Relaxed crystal structures

Sc2GeN (P63/mmc), relaxed in r2SCAN+rVV10:
{"group": "P6_3/mmc", "cell": {"a": 3.23, "c": 13.48}, "sites": [["Sc", "4f", "1/3", "2/3", 0.5901], ["Ge", "2c", "1/3", "2/3", 0.25], ["N", "2a", 0, 0, 0]]}

Ti2ZnN (Cmcm), relaxed in r2SCAN+rVV10:
{"group": "Cmcm", "cell": {"a": 2.985, "b": 16.184, "c": 4.136}, "sites": [["Ti", "4c", 0, 0.1118, 0.25], ["Ti", "4c", 0, 0.2889, 0.25], ["Zn", "4c", 0, 0.4597, 0.25], ["N", "4c", 0, 0.6997, 0.25]]}

Ti2ZnN (P63/mmc), relaxed in r2SCAN+rVV10:
{"group": "P6_3/mmc", "cell": {"a": 2.997, "c": 13.27}, "sites": [["Ti", "4f", "1/3", "2/3", 0.5847], ["Zn", "2c", "1/3", "2/3", 0.25], ["N", "2a", 0, 0, 0]]}

Ti2N (P-3m1), no spin, relaxed in r2SCAN+rVV10:
{"group": "P-3m1", "cell": {"a": 2.984, "c": 4.769}, "sites": [["Ti", "2d", "1/3", "2/3", 0.2467], ["N", "1a", 0, 0, 0]]}

Ca2AuN (Cmcm), relaxed in r2SCAN+rVV10:
{"group": "Cmcm", "cell": {"a": 3.51, "b": 18.013, "c": 4.891}, "sites": [["Ca", "4c", 0, 0.1037, 0.25], ["Ca", "4c", 0, 0.2842, 0.25], ["Au", "4c", 0, 0.459, 0.25], ["N", "4c", 0, 0.6929, 0.25]]}

Ca2AuN (Cmcm), relaxed in r2SCAN:
{"group": "Cmcm", "cell": {"a": 3.526, "b": 18.112, "c": 4.912}, "sites": [["Ca", "4c", 0, 0.1042, 0.25], ["Ca", "4c", 0, 0.2838, 0.25], ["Au", "4c", 0, 0.4592, 0.25], ["N", "4c", 0, 0.6931, 0.25]]}

Hf2TiN (Immm), relaxed in r2SCAN+rVV10:
{"group": "Immm", "cell": {"a": 3.259, "b": 4.076, "c": 9.686}, "sites": [["Hf", "4i", 0, 0, 0.344], ["Ti", "2a", 0, 0, 0], ["N", "2d", 0.5, 0, 0.5]]}

Hf2TiN (P63/mmc), relaxed in r2SCAN+rVV10:
{"group": "P6_3/mmc", "cell": {"a": 3.147, "c": 14.953}, "sites": [["Hf", "4f", "1/3", "2/3", 0.5884], ["Ti", "2c", "1/3", "2/3", 0.25], ["N", "2a", 0, 0, 0]]}

HfZr2N (Cmc21), relaxed in r2SCAN+rVV10:
{"group": "Cmc2_1", "cell": {"a": 3.232, "b": 16.945, "c": 5.188}, "sites": [["Hf", "4a", 0, 0.114, 0], ["Zr", "4a", 0, 0.2227, 0.4793], ["Zr", "4a", 0, 0.4418, 0.0004], ["N", "4a", 0, 0.3344, 0.7329]]}

HfZr2N (P63/mmc), relaxed in r2SCAN+rVV10:
{"group": "P6_3/mmc", "cell": {"a": 3.236, "c": 15.633}, "sites": [["Zr", "4f", "1/3", "2/3", 0.5834], ["Hf", "2c", "1/3", "2/3", 0.25], ["N", "2a", 0, 0, 0]]}

Sc2InN (P63/mmc), no spin, relaxed in r2SCAN+rVV10:
{"group": "P6_3/mmc", "cell": {"a": 3.257, "c": 14.789}, "sites": [["Sc", "4f", "1/3", "2/3", 0.5812], ["In", "2c", "1/3", "2/3", 0.25], ["N", "2a", 0, 0, 0]]}
